Relaxed point defects in InGa3As4 (P-43m)

Each is one defect in a periodic cell, named by the atoms that it adds and removes. Nearby atoms may have rearranged, and its site needn't be the most stable one. Unless it was free, the lattice is the bulk crystal's, which may come from another functional.

One Ga vacancy (As24Ga17In6, charge -1, atomic moments summing to 1.1 μB), loosely relaxed in r2SCAN+rVV10:
47
Lattice="-5.7568 -5.7568 5.7568 -5.7568 5.7568 5.7568 -5.7568 0 -11.5137" pbc="T T T"
As -7.266 -1.461 -9.992
Ga -8.658 0.043 -8.59
As -7.261 1.693 -7.433
As -10.013 -1.504 -7.213
As -10.085 4.329 -7.165
In -5.767 0.135 -5.909
Ga -8.665 2.847 -5.786
Ga -8.609 -2.917 -5.724
In -11.495 -5.617 -5.608
In -11.56 -0.147 -5.624
As -7.184 -1.429 -4.354
As -10.04 1.467 -4.263
As -10.025 -4.049 -4.066
As -13.035 -1.671 -4.059
Ga -8.611 -0.028 -2.904
Ga -2.877 0.017 -2.878
Ga -11.515 2.884 -2.877
As -9.982 -1.666 -1.689
As -7.192 -4.268 -1.513
As -4.254 -1.504 -1.51
As -12.99 1.469 -1.493
As -7.251 1.495 -1.513
As -9.999 4.293 -1.526
Ga -8.602 -2.866 -0.054
In -11.468 -0.146 -0.137
In -5.766 -0.003 -0.014
Ga -8.642 2.886 -0.018
As -10.023 1.433 1.423
As -10.003 -4.245 1.456
As -13.015 -1.501 1.458
As -7.244 -1.494 1.489
As -4.32 1.492 1.509
As -7.255 4.255 1.51
Ga -14.373 0.049 2.824
Ga -11.496 2.884 2.807
Ga -11.511 -2.877 2.851
Ga -5.759 -2.879 2.903
Ga -8.634 0 2.876
Ga -5.775 2.884 2.948
As -7.266 -4.243 4.302
As -10.023 -1.495 4.263
As -7.244 1.432 4.333
Ga -8.661 -2.857 5.811
In -11.5 -0.003 5.765
Ga -8.625 2.885 5.773
As -10.018 1.496 7.267
Ga -8.653 -0.029 8.652

One Ga vacancy (As24Ga17In6, charge +1), loosely relaxed in r2SCAN+rVV10:
47
Lattice="-5.7568 -5.7568 5.7568 -5.7568 5.7568 5.7568 -5.7568 0 -11.5137" pbc="T T T"
As -6.997 -1.273 -10.148
Ga -8.569 -0.061 -8.699
As -7.312 1.499 -7.207
Ga -8.857 -3.19 -5.847
Ga -8.707 2.926 -5.776
In -5.802 -0.071 -5.744
In -10.943 -5.189 -5.56
As -7.386 -1.675 -4.384
As -4.234 1.389 -4.264
As -10.008 1.46 -4.302
As -11.549 -3.081 -3.006
Ga -8.638 -0.095 -2.972
Ga -11.507 2.9 -2.992
Ga -5.711 2.786 -2.89
Ga -2.782 -0.054 -2.849
As -10.099 -1.578 -1.572
As -12.987 1.5 -1.604
As -7.224 -4.258 -1.529
As -4.244 -1.516 -1.529
As -7.257 1.41 -1.538
As -10.046 4.211 -1.497
In -11.53 0.027 -0.081
Ga -8.693 -2.953 -0.035
In -5.721 -0.016 -0.011
Ga -8.58 2.834 -0.014
As -12.923 -1.564 1.426
As -7.28 -1.524 1.41
As -9.999 1.452 1.45
As -4.231 1.48 1.502
As -7.185 4.251 1.458
Ga -5.786 -2.896 2.805
Ga -8.623 -0.037 2.847
Ga -11.499 2.878 2.794
Ga -5.728 2.882 2.896
Ga -14.102 -0.301 3.095
As -9.995 -1.539 4.24
As -4.249 -1.546 4.184
As -7.229 1.464 4.244
As -7.12 -4.311 4.299
Ga -8.607 -2.96 5.699
In -11.424 0.013 5.742
In -5.706 -0.049 5.7
Ga -8.499 2.973 5.726
As -7.25 -1.527 7.227
As -9.923 1.547 7.206
Ga -8.634 -0.037 8.621
As -10.069 -1.394 10.07

One Ga vacancy (As24Ga17In6, atomic moments summing to 0.6 μB), loosely relaxed in r2SCAN+rVV10:
47
Lattice="-5.7568 -5.7568 5.7568 -5.7568 5.7568 5.7568 -5.7568 0 -11.5137" pbc="T T T"
As -7.26 1.477 -7.229
Ga -8.801 -3.076 -5.885
In -5.74 -0.091 -5.752
In -11.455 -0.033 -5.811
Ga -8.637 2.916 -5.794
In -10.702 -5.235 -5.272
As -7.356 -1.633 -4.367
As -12.757 4.442 -4.393
As -9.993 1.478 -4.313
As -11.531 -3.042 -3.025
Ga -8.639 -0.071 -2.966
Ga -11.511 2.889 -2.956
Ga -5.725 2.801 -2.896
Ga -2.75 -0.032 -2.805
As -10.083 -1.566 -1.562
As -12.994 1.476 -1.597
As -4.246 -1.525 -1.523
As -7.246 1.406 -1.517
As -10.014 4.19 -1.509
As -15.816 -1.39 -1.398
Ga -8.649 -2.983 -0.07
In -11.559 -0.014 -0.05
In -5.713 -0.03 0.012
Ga -8.597 2.833 -0.014
As -7.271 -1.552 1.427
As -9.967 -4.354 1.509
As -12.961 -1.554 1.473
As -10.018 1.45 1.452
As -4.229 1.503 1.502
As -7.197 4.247 1.47
Ga -14.543 -0.091 2.688
Ga -5.779 -2.932 2.839
Ga -8.636 -0.048 2.836
Ga -2.792 -0.046 2.778
Ga -11.537 2.85 2.834
Ga -5.725 2.902 2.921
As -4.245 -1.502 4.15
As -13.087 1.406 4.123
As -9.986 -1.553 4.243
As -7.238 1.457 4.239
As -7.008 -4.372 4.414
Ga -8.568 -2.971 5.693
In -11.493 0 5.682
Ga -8.519 2.946 5.739
As -7.26 -1.498 7.225
As -9.969 1.508 7.185
Ga -8.668 -0.039 8.626

One Ga vacancy (As24Ga17In6, charge +3), loosely relaxed in r2SCAN+rVV10:
47
Lattice="-5.7568 -5.7568 5.7568 -5.7568 5.7568 5.7568 -5.7568 0 -11.5137" pbc="T T T"
As -7.259 -1.488 -9.956
As -7.263 1.546 -7.239
Ga -8.361 -2.568 -6.094
In -11.537 0.004 -5.725
In -5.748 0.034 -5.742
Ga -8.64 2.924 -5.724
As -9.991 1.482 -4.3
As -13.031 -1.489 -4.21
As -7.265 -1.505 -4.246
As -11.497 -3.019 -3.018
Ga -8.674 -0.008 -2.888
Ga -2.862 -0.023 -2.862
Ga -11.439 2.868 -2.933
Ga -5.723 2.811 -2.833
As -7.259 -4.211 -1.516
As -15.749 -1.461 -1.461
As -10.111 -1.534 -1.537
As -4.265 -1.491 -1.493
As -12.952 1.488 -1.549
As -7.275 1.459 -1.486
As -10.05 4.225 -1.439
Ga -8.689 -2.897 -0.003
In -11.525 0.019 0.013
In -5.773 -0.019 -0.003
Ga -8.6 2.851 0.043
As -9.998 -4.288 1.519
As -12.939 -1.54 1.493
As -7.284 -1.497 1.465
As -9.987 1.449 1.49
As -4.299 1.508 1.482
As -7.232 4.27 1.512
Ga -5.765 -2.881 2.805
Ga -2.901 0.065 2.848
Ga -11.448 2.852 2.841
Ga -8.629 -0.026 2.901
Ga -5.766 2.874 2.903
Ga -14.103 -0.3 3.175
As -4.328 -1.432 4.21
As -7.266 -4.178 4.257
As -10.033 -1.489 4.282
As -7.257 1.485 4.284
In -5.961 5.633 5.609
Ga -8.632 2.89 5.743
Ga -8.679 -2.866 5.783
In -11.519 0.012 5.76
As -10.007 1.504 7.233
Ga -8.671 0.042 8.655

One Ga vacancy (As24Ga17In6, charge +2, atomic moments summing to 0.5 μB), loosely relaxed in r2SCAN+rVV10:
47
Lattice="-5.7568 -5.7568 5.7568 -5.7568 5.7568 5.7568 -5.7568 0 -11.5137" pbc="T T T"
As -7.271 1.491 -7.259
Ga -8.474 -2.76 -6.055
In -11.495 -0.026 -5.767
In -5.73 -0.011 -5.768
Ga -8.655 2.911 -5.796
In -11.227 -5.451 -5.532
As -7.273 -1.562 -4.311
As -9.977 1.466 -4.321
As -12.891 4.347 -4.332
As -11.512 -3.075 -3.061
Ga -11.476 2.871 -2.989
Ga -8.645 -0.049 -2.933
Ga -5.707 2.785 -2.878
Ga -2.801 -0.064 -2.845
As -7.244 -4.266 -1.551
As -10.082 -1.576 -1.58
As -12.948 1.447 -1.605
As -4.254 -1.521 -1.516
As -7.248 1.423 -1.517
As -10.041 4.196 -1.494
As -15.811 -1.422 -1.434
Ga -8.669 -2.94 -0.041
In -11.503 -0.005 -0.04
In -5.733 -0.025 -0.002
Ga -8.578 2.835 -0.005
As -12.919 -1.58 1.433
As -7.265 -1.533 1.428
As -9.962 -4.336 1.504
As -9.977 1.439 1.454
As -4.256 1.498 1.491
As -7.205 4.249 1.472
Ga -5.79 -2.942 2.801
Ga -2.853 -0.031 2.801
Ga -11.46 2.838 2.816
Ga -8.616 -0.055 2.857
Ga -5.75 2.878 2.903
Ga -14.131 -0.306 3.068
As -10.01 -1.529 4.245
As -4.312 -1.497 4.168
As -7.239 1.452 4.249
As -7.164 -4.3 4.303
Ga -8.631 -2.933 5.708
In -11.469 -0.004 5.734
Ga -8.562 2.908 5.713
As -7.267 -1.523 7.243
As -9.96 1.505 7.206
Ga -8.671 -0.035 8.631

One interstitial As atom (As25Ga18In6, atomic moments summing to 0.5 μB), loosely relaxed in r2SCAN+rVV10:
49
Lattice="-5.7568 -5.7568 5.7568 -5.7568 5.7568 5.7568 -5.7568 0 -11.5137" pbc="T T T"
As -7.303 1.492 -7.24
Ga -8.688 2.881 -5.751
Ga -8.658 -2.826 -5.743
In -5.833 -0.016 -5.735
As -10.072 -4.254 -4.355
As -10.133 1.555 -4.26
As -7.424 -1.354 -4.181
Ga -11.545 -2.945 -2.91
Ga -11.589 2.931 -2.869
Ga -5.769 2.872 -2.905
Ga -2.959 0.018 -2.841
Ga -8.793 0.115 -2.839
Ga -5.937 -2.698 -2.699
As -10.061 4.397 -1.595
As -7.314 -4.269 -1.468
As -10.067 -1.559 -1.535
As -13.098 1.501 -1.534
As -7.269 1.535 -1.526
As -4.318 -1.446 -1.403
In -11.668 -0.119 -0.11
Ga -8.65 3.012 -0.11
Ga -8.659 -2.88 0.041
In -5.884 0.001 0.072
As -10.883 2.352 0.936
As -9.236 0.586 0.987
As -10.065 -4.272 1.483
As -13.066 -1.491 1.522
As -1.586 -1.475 1.519
As -4.348 1.476 1.537
As -7.348 4.253 1.548
As -7.185 -1.644 1.599
Ga -14.444 0.098 2.8
Ga -5.709 -3.002 2.942
Ga -2.955 0.013 2.909
Ga -5.83 2.854 2.902
Ga -8.562 -0.197 3.11
As -7.303 -4.291 4.306
As -4.305 -1.497 4.28
As -7.299 1.494 4.336
As -4.317 4.244 4.255
As -10.096 -1.57 4.356
Ga -8.69 -2.932 5.824
In -11.613 -0.039 5.78
In -5.804 -0.029 5.792
Ga -8.708 2.869 5.806
In -5.818 5.699 5.755
As -10.059 1.412 7.24
As -7.289 -1.534 7.273
Ga -8.686 -0.036 8.618

One interstitial Ga atom (As24Ga19In6, charge -1), loosely relaxed in r2SCAN+rVV10:
49
Lattice="-5.7568 -5.7568 5.7568 -5.7568 5.7568 5.7568 -5.7568 0 -11.5137" pbc="T T T"
As -7.266 1.421 -7.194
Ga -8.521 -2.754 -6.598
In -11.436 -0.101 -5.737
Ga -8.61 2.842 -5.745
In -5.899 -0.121 -5.599
Ga -7.7 -3.366 -4.505
As -9.932 1.408 -4.266
As -12.848 4.312 -4.282
As -10.014 -4.257 -4.096
As -7.045 -1.242 -3.575
Ga -11.434 2.792 -2.954
Ga -2.859 0.012 -2.86
Ga -5.792 2.829 -2.88
Ga -11.508 -2.893 -2.741
Ga -8.79 0.05 -2.548
As -13.007 1.259 -1.963
As -15.72 -1.511 -1.513
As -7.336 -4.3 -1.44
As -7.293 1.581 -1.358
As -4.085 -1.449 -1.31
As -10.146 4.114 -1.315
As -10.292 -1.37 -1.228
Ga -8.772 -2.87 -0.023
In -5.772 0.002 0.009
In -17.134 0.09 -0.041
Ga -8.625 2.9 0.176
In -11.922 0.374 0.27
As -7.321 -1.516 1.406
As -4.254 1.546 1.427
As -10.047 -4.308 1.496
As -13.1 -1.537 1.585
As -9.974 1.492 1.626
As -7.209 4.283 1.579
Ga -5.808 -2.916 2.682
Ga -2.831 0.071 2.737
Ga -8.587 -0.035 2.901
Ga -5.726 2.852 2.924
Ga -14.558 -0.133 3.038
Ga -11.324 2.858 3.201
As -4.409 -1.376 3.901
As -7.185 -4.267 4.195
As -10.029 -1.52 4.22
As -7.176 1.434 4.311
Ga -8.626 -2.929 5.634
In -11.543 -0.046 5.718
Ga -8.47 2.881 5.824
As -7.197 -1.688 7.144
As -10 1.459 7.139
Ga -8.665 -0.209 8.35

One interstitial Ga atom (As24Ga19In6, atomic moments summing to 0.6 μB), loosely relaxed in r2SCAN+rVV10:
49
Lattice="-5.7568 -5.7568 5.7568 -5.7568 5.7568 5.7568 -5.7568 0 -11.5137" pbc="T T T"
As -7.269 -1.479 -9.994
As -7.271 1.491 -7.24
Ga -8.733 -2.783 -5.836
Ga -8.657 2.867 -5.758
In -5.774 0.016 -5.747
As -10.097 -4.268 -4.27
As -7.288 -1.428 -4.223
As -10.058 1.514 -4.249
Ga -11.571 -2.88 -2.894
Ga -2.856 0.048 -2.867
Ga -8.633 0.089 -2.86
Ga -11.564 2.86 -2.869
Ga -5.769 2.872 -2.862
Ga -5.687 -2.764 -2.754
As -9.94 -1.583 -1.581
As -13.043 1.451 -1.512
As -7.269 -4.274 -1.428
As -4.208 -1.4 -1.411
As -7.273 1.535 -1.441
As -10.09 4.19 -1.426
In -11.4 -0.134 -0.129
Ga -8.634 -2.886 0.047
In -5.784 0.041 0.035
Ga -8.638 2.887 0.065
As -10.04 -4.267 1.51
As -13.016 -1.519 1.49
As -7.267 -1.47 1.508
Ga -12.978 1.472 1.454
As -10.033 1.474 1.525
As -4.279 1.535 1.496
As -7.264 4.284 1.532
Ga -5.782 -2.863 2.866
Ga -8.634 0.002 2.917
Ga -2.894 0.045 2.854
Ga -5.769 2.896 2.894
Ga -14.504 -0.068 2.968
As -4.331 -1.411 4.205
As -7.243 -4.244 4.276
As -10.026 -1.501 4.265
As -7.273 1.526 4.282
As -4.268 4.257 4.262
Ga -8.642 -2.872 5.744
In -5.782 5.721 5.732
In -11.504 -0.029 5.773
In -5.795 0.028 5.773
Ga -8.635 2.897 5.791
As -7.281 -1.491 7.238
As -10.045 1.51 7.251
Ga -8.666 -0.011 8.604

One interstitial In atom (As24Ga18In7, charge -1), loosely relaxed in r2SCAN+rVV10:
49
Lattice="-5.7568 -5.7568 5.7568 -5.7568 5.7568 5.7568 -5.7568 0 -11.5137" pbc="T T T"
Ga -8.746 -0.146 -8.52
As -10.088 -1.595 -7.096
As -7.479 1.422 -7.146
Ga -8.417 -2.839 -5.797
In -5.702 0.087 -5.84
Ga -8.735 2.965 -5.774
In -11.542 -0.015 -5.646
In -11.725 -5.376 -5.385
As -9.95 1.486 -4.255
As -7.145 -1.398 -4.24
As -13.025 4.231 -4.209
Ga -12.514 -3.561 -3.575
In -10.075 -3.17 -3.026
Ga -11.413 2.891 -2.951
Ga -2.819 -0.044 -2.897
Ga -8.455 0.153 -2.818
As -12.888 1.549 -1.618
As -7.198 -4.198 -1.461
As -4.211 -1.482 -1.471
As -7.097 1.605 -1.455
As -9.96 4.288 -1.52
As -9.7 -1.21 -1.271
In -11.569 0.033 0.003
In -5.694 0.02 0.023
Ga -8.602 2.911 0.009
Ga -8.48 -2.756 0.119
As -14.937 0.775 0.82
As -9.893 -4.281 1.449
As -12.86 -1.648 1.475
As -10.008 1.523 1.48
As -4.191 1.484 1.509
As -7.181 4.225 1.514
As -7.137 -1.413 1.608
Ga -11.354 -2.921 2.836
Ga -5.76 -2.893 2.946
Ga -14.146 -0.134 2.924
Ga -8.596 0.081 2.891
Ga -11.444 2.919 2.888
Ga -5.648 2.869 2.91
As -7.306 -4.232 4.226
As -10.035 -1.41 4.187
As -7.187 1.513 4.289
As -4.472 4.386 4.405
Ga -8.705 -2.789 5.679
In -11.488 0.014 5.791
Ga -8.59 2.87 5.777
As -7.488 -1.355 7.268
As -10.035 1.553 7.279
Ga -8.783 0.054 8.762

One interstitial In atom (As24Ga18In7, charge -3), loosely relaxed in r2SCAN+rVV10:
49
Lattice="-5.7568 -5.7568 5.7568 -5.7568 5.7568 5.7568 -5.7568 0 -11.5137" pbc="T T T"
As -7.144 1.489 -7.391
As -10.06 4.307 -7.055
Ga -8.069 -1.879 -6.747
In -5.885 -0.25 -5.894
Ga -8.53 2.796 -5.845
In -11.476 -0.117 -5.738
As -10.565 -3.175 -5.225
In -8.132 -3.828 -4.557
As -4.341 1.297 -4.298
As -9.91 1.393 -4.307
As -12.909 4.24 -4.243
As -7.031 -1.467 -3.877
Ga -11.534 -2.767 -3.04
Ga -11.417 2.76 -2.882
Ga -2.88 0.054 -2.764
Ga -5.708 2.702 -2.843
Ga -8.603 -0.019 -2.743
Ga -5.713 -2.952 -2.496
As -10.02 -1.574 -1.493
As -12.946 1.395 -1.506
As -7.367 -4.449 -1.381
As -9.918 4.066 -1.411
As -4.178 -1.487 -1.307
As -7.241 1.465 -1.335
Ga -8.715 -3.003 0.051
In -11.481 -0.114 0.075
In -5.756 -0.045 0.155
Ga -8.638 2.787 0.197
In -16.608 -0.007 0.843
As -4.292 1.686 1.421
As -12.915 -1.723 1.514
As -7.388 -1.54 1.5
As -10.095 1.462 1.649
As -7.281 4.227 1.651
Ga -2.857 0.158 2.638
Ga -14.543 -0.245 2.653
Ga -5.974 -2.961 2.9
Ga -8.668 -0.015 2.945
Ga -5.76 2.901 3.027
As -4.488 -1.237 3.791
As -10.073 -1.512 4.267
As -7.258 1.458 4.352
As -7.144 -4.456 4.465
Ga -8.583 -2.847 5.647
In -11.547 -0.075 5.871
Ga -8.586 2.85 5.874
As -7.429 -1.371 7.278
As -10.095 1.514 7.33
Ga -8.774 0.015 8.734

One interstitial In atom (As24Ga18In7, charge -2, atomic moments summing to 0.5 μB), loosely relaxed in r2SCAN+rVV10:
49
Lattice="-5.7568 -5.7568 5.7568 -5.7568 5.7568 5.7568 -5.7568 0 -11.5137" pbc="T T T"
As -7.108 1.399 -7.438
As -9.992 4.231 -7.262
Ga -8.546 2.678 -5.966
Ga -8.563 -2.585 -5.943
In -5.627 0.047 -5.8
In -11.505 -0.038 -5.74
In -10.962 5.498 -5.205
As -10.612 -3.442 -4.911
As -7.181 -1.371 -4.263
As -10.008 1.5 -4.309
Ga -9.171 4.709 -3.402
Ga -8.65 0.043 -2.869
Ga -11.609 2.75 -2.869
Ga -11.507 -2.664 -2.818
Ga -5.684 -2.723 -2.766
Ga -2.677 0.101 -2.834
Ga -5.626 2.7 -2.823
As -4.139 -1.356 -1.493
As -13.118 1.449 -1.491
As -10.068 -1.311 -1.367
As -7.215 1.44 -1.428
As -7.21 -3.976 -1.318
As -10.108 3.962 -1.332
Ga -8.625 -2.671 0.109
In -5.696 -0.019 0.061
Ga -8.603 2.76 0.119
In -11.723 0.083 0.225
As -12.871 -1.942 1.398
As -4.235 1.611 1.417
As -9.859 -4.287 1.491
As -7.223 4.253 1.499
As -7.237 -1.377 1.617
As -10.054 1.507 1.625
In -13.989 1.313 2.014
Ga -2.838 0.081 2.659
Ga -5.745 2.888 2.89
Ga -5.791 -2.845 2.953
Ga -8.643 0.061 2.97
As -4.232 -1.276 4.074
As -10.001 -1.494 4.265
As -7.236 1.52 4.308
As -7.023 -4.366 4.437
Ga -8.518 -2.846 5.7
In -11.558 0.012 5.705
Ga -8.651 2.901 5.738
As -10.12 1.571 7.21
As -7.26 4.213 7.219
As -7.35 -1.351 7.307
Ga -8.805 0.077 8.601

One interstitial In atom (As24Ga18In7, atomic moments summing to 0.6 μB), loosely relaxed in r2SCAN+rVV10:
49
Lattice="-5.7568 -5.7568 5.7568 -5.7568 5.7568 5.7568 -5.7568 0 -11.5137" pbc="T T T"
As -7.243 -1.492 -9.988
As -7.258 1.478 -7.239
Ga -8.77 -2.723 -5.926
Ga -8.64 2.861 -5.759
In -5.773 -0.006 -5.741
As -10.095 -4.289 -4.289
As -10.038 1.51 -4.253
As -7.279 -1.421 -4.204
Ga -11.575 -2.915 -2.922
Ga -8.603 0.103 -2.86
Ga -2.817 0.063 -2.882
Ga -11.568 2.813 -2.87
Ga -5.759 2.863 -2.878
Ga -5.628 -2.72 -2.691
As -9.882 -1.652 -1.659
As -13.038 1.386 -1.552
As -7.253 -4.315 -1.436
As -4.133 -1.351 -1.379
As -7.253 1.546 -1.436
As -10.123 4.103 -1.376
In -11.304 -0.205 -0.189
Ga -8.625 -2.922 0.023
In -5.766 0.046 0.034
Ga -8.608 2.867 0.098
In -12.957 1.463 1.401
As -10.031 -4.278 1.495
As -13.004 -1.516 1.487
As -7.262 -1.49 1.466
As -10 1.453 1.539
As -4.257 1.544 1.477
As -7.235 4.282 1.535
Ga -5.772 -2.866 2.821
Ga -2.876 0.057 2.825
Ga -8.607 -0.023 2.909
Ga -5.75 2.88 2.894
Ga -14.585 -0.12 3.037
As -4.375 -1.357 4.122
As -10.001 -1.523 4.243
As -7.202 -4.246 4.256
As -7.265 1.521 4.274
As -4.249 4.241 4.25
Ga -8.616 -2.889 5.717
In -5.768 5.696 5.719
In -11.475 -0.058 5.755
In -5.782 0.038 5.767
Ga -8.607 2.899 5.794
As -7.261 -1.509 7.206
As -10.027 1.498 7.226
Ga -8.659 -0.046 8.565

Ga in place of one As atom (As23Ga19In6, charge +2), relaxed in r2SCAN+rVV10:
48
Lattice="-5.7568 -5.7568 5.7568 -5.7568 5.7568 5.7568 -5.7568 0 -11.5137" pbc="T T T"
As -7.289 -1.488 -9.943
As -10.035 -1.545 -7.218
As -7.365 1.474 -7.161
Ga -8.49 -2.926 -5.849
In -5.739 0.039 -5.764
Ga -8.702 2.884 -5.709
As -7.227 -1.488 -4.293
As -10.038 1.471 -4.272
Ga -9.921 -4 -4.149
Ga -8.644 -0.022 -2.909
Ga -2.88 -0.011 -2.866
Ga -5.741 2.835 -2.862
Ga -11.473 2.873 -2.92
Ga -11.726 -2.969 -2.837
As -10.041 -1.56 -1.57
As -12.937 1.48 -1.575
As -7.276 -4.196 -1.532
As -4.269 -1.482 -1.484
As -15.756 -1.435 -1.458
As -7.271 1.476 -1.509
As -10.039 4.261 -1.492
In -0.185 -0.074 -0.083
In -11.489 -0.014 -0.054
Ga -8.668 -2.848 0.01
In -5.76 0.022 0.012
Ga -8.612 2.857 0.016
As -12.949 -1.54 1.443
As -9.998 -4.264 1.499
As -7.266 -1.472 1.486
As -10.031 1.48 1.473
As -4.279 1.517 1.521
As -7.255 4.279 1.495
Ga -11.479 2.906 2.842
Ga -5.778 -2.852 2.862
Ga -8.643 0.02 2.873
Ga -2.943 0.007 2.92
Ga -5.782 2.901 2.905
Ga -14.157 -0.219 3.038
As -10.04 -1.481 4.243
As -7.292 -4.186 4.263
As -7.253 1.492 4.281
In -11.522 -0.003 5.743
Ga -8.635 2.89 5.75
Ga -8.697 -2.836 5.773
In -5.776 -0.031 5.763
As -10.051 1.529 7.238
As -7.302 -1.487 7.26
Ga -8.663 0.041 8.609

Ga in place of one As atom (As23Ga19In6, charge +3, atomic moments summing to 0.6 μB), relaxed in r2SCAN+rVV10:
48
Lattice="-5.7568 -5.7568 5.7568 -5.7568 5.7568 5.7568 -5.7568 0 -11.5137" pbc="T T T"
As -7.274 -1.49 -9.969
As -7.332 1.457 -7.2
Ga -8.474 -2.794 -5.939
In -5.733 0.035 -5.779
Ga -8.688 2.865 -5.731
As -7.235 -1.488 -4.266
As -10.036 1.468 -4.285
Ga -9.637 -3.86 -3.858
Ga -8.632 0.022 -2.902
Ga -2.866 -0.031 -2.866
Ga -5.717 2.819 -2.865
Ga -11.487 2.858 -2.936
Ga -11.742 -2.807 -2.754
As -7.323 -4.206 -1.587
As -12.975 1.469 -1.579
As -15.739 -1.461 -1.484
As -10.003 -1.517 -1.533
As -4.267 -1.494 -1.494
As -7.252 1.484 -1.506
As -10.06 4.207 -1.467
Ga -8.666 -2.876 0.028
In -11.523 0.016 -0.036
In -5.761 0.001 -0.007
Ga -8.604 2.84 0.023
As -12.933 -1.573 1.432
As -9.994 -4.293 1.504
As -7.256 -1.492 1.474
As -10.006 1.456 1.474
As -4.287 1.505 1.497
As -7.252 4.278 1.48
Ga -5.776 -2.871 2.847
Ga -11.456 2.878 2.829
Ga -8.625 -0.013 2.873
Ga -2.928 0.011 2.872
Ga -5.773 2.898 2.88
Ga -14.135 -0.345 3.088
As -10.029 -1.492 4.236
As -7.282 -4.196 4.257
As -4.3 -1.506 4.253
As -7.253 1.497 4.25
In -5.921 5.655 5.63
In -11.522 -0.014 5.723
In -5.78 -0.002 5.74
Ga -8.628 2.883 5.728
Ga -8.695 -2.861 5.768
As -7.294 -1.475 7.226
As -10.055 1.531 7.21
Ga -8.687 0.034 8.583

Ga in place of one As atom (As47Ga37In12), relaxed in r2SCAN+rVV10:
96
Lattice="5.7568 11.5137 5.7568 5.7568 5.7568 -11.5137 -5.7568 11.5137 -5.7568" pbc="T T T"
Ga 2.826 17.209 -14.437
As 4.214 24.479 -13.051
As 4.228 12.957 -13.041
As 1.493 15.717 -13.009
In -0.029 17.236 -11.571
Ga 2.837 20.095 -11.582
Ga 2.86 14.332 -11.536
As 4.174 10.009 -10.06
As 1.473 12.979 -10.05
As -1.525 15.747 -10.073
As 4.246 15.739 -10.059
As 1.463 18.727 -10.062
As 4.213 21.5 -10.083
As 7.212 24.494 -10.05
As 7.219 18.742 -10.044
Ga 5.553 8.444 -8.786
Ga 2.814 11.48 -8.658
Ga 5.727 14.348 -8.671
Ga -0.01 14.377 -8.699
Ga 2.853 17.228 -8.679
Ga 8.592 17.232 -8.67
Ga 5.702 20.12 -8.684
Ga 2.835 22.981 -8.679
Ga 8.592 22.987 -8.671
Ga 5.746 25.871 -8.634
As 7.18 9.87 -7.402
As 1.438 9.989 -7.276
As -1.484 13.003 -7.339
As 4.227 12.968 -7.292
As 7.217 15.747 -7.279
As 1.47 15.755 -7.284
As 4.215 18.74 -7.293
As 9.959 18.792 -7.301
As 1.447 21.503 -7.288
As 7.174 21.518 -7.296
As 4.205 24.493 -7.3
As 4.144 7.201 -7.246
In 5.738 11.427 -5.854
Ga -2.945 14.293 -5.859
Ga 2.804 8.61 -5.769
In -0.062 11.49 -5.786
Ga 2.841 14.35 -5.789
Ga 8.603 14.357 -5.793
In 5.711 17.245 -5.799
In -0.024 17.255 -5.779
In 11.382 17.31 -5.766
Ga 2.838 20.122 -5.793
Ga 8.55 20.146 -5.791
In 5.707 23.021 -5.785
As 1.457 7.212 -4.288
As -1.496 9.966 -4.264
As 4.236 9.984 -4.311
As 1.459 12.971 -4.297
As 7.207 12.951 -4.324
As -1.532 15.726 -4.34
As 4.222 15.749 -4.309
As 9.987 15.752 -4.252
As 7.202 18.729 -4.296
As 1.462 18.762 -4.269
As 4.22 21.504 -4.305
Ga -4.153 13.048 -4.212
Ga 2.854 5.724 -2.934
Ga -0.024 8.574 -2.9
Ga 5.726 8.593 -2.921
Ga 2.844 11.465 -2.919
Ga 5.699 14.338 -2.929
Ga -0.052 14.353 -2.92
Ga 2.837 17.23 -2.908
Ga 8.549 17.219 -2.88
Ga 5.712 20.117 -2.913
Ga -0.037 20.152 -2.868
Ga 2.867 23.013 -2.91
As 1.484 4.255 -1.558
As 4.233 7.22 -1.536
As 1.47 9.972 -1.523
As -1.512 12.952 -1.524
As 4.212 12.97 -1.536
As 1.443 15.743 -1.532
As 7.171 15.715 -1.527
As 4.207 18.743 -1.534
As 1.479 21.58 -1.447
In -0.029 5.697 -0.036
Ga 2.851 8.587 -0.027
In -0.012 11.481 -0.031
In 5.717 11.488 -0.037
Ga 2.832 14.358 -0.041
Ga 8.59 14.355 -0.032
In -0.036 17.244 -0.035
In 5.706 17.25 -0.036
Ga 2.862 20.127 0.004
As 4.215 15.748 1.449
As 1.461 7.209 1.46
As 4.234 9.996 1.469
As 7.211 12.973 1.464
Ga 2.838 5.677 2.82
Ga 5.738 14.393 2.833
